Relaxed crystal structures

TiCrPt6 (P63/mmc), relaxed in r2SCAN:
{"group": "P6_3/mmc", "cell": {"a": 5.527, "c": 9.054}, "sites": [["Ti", "2a", 0, 0, 0], ["Cr", "2c", "1/3", "2/3", 0.25], ["Pt", "6g", 0.5, 0, 0], ["Pt", "6h", 0.8327, 0.6654, 0.25]]}
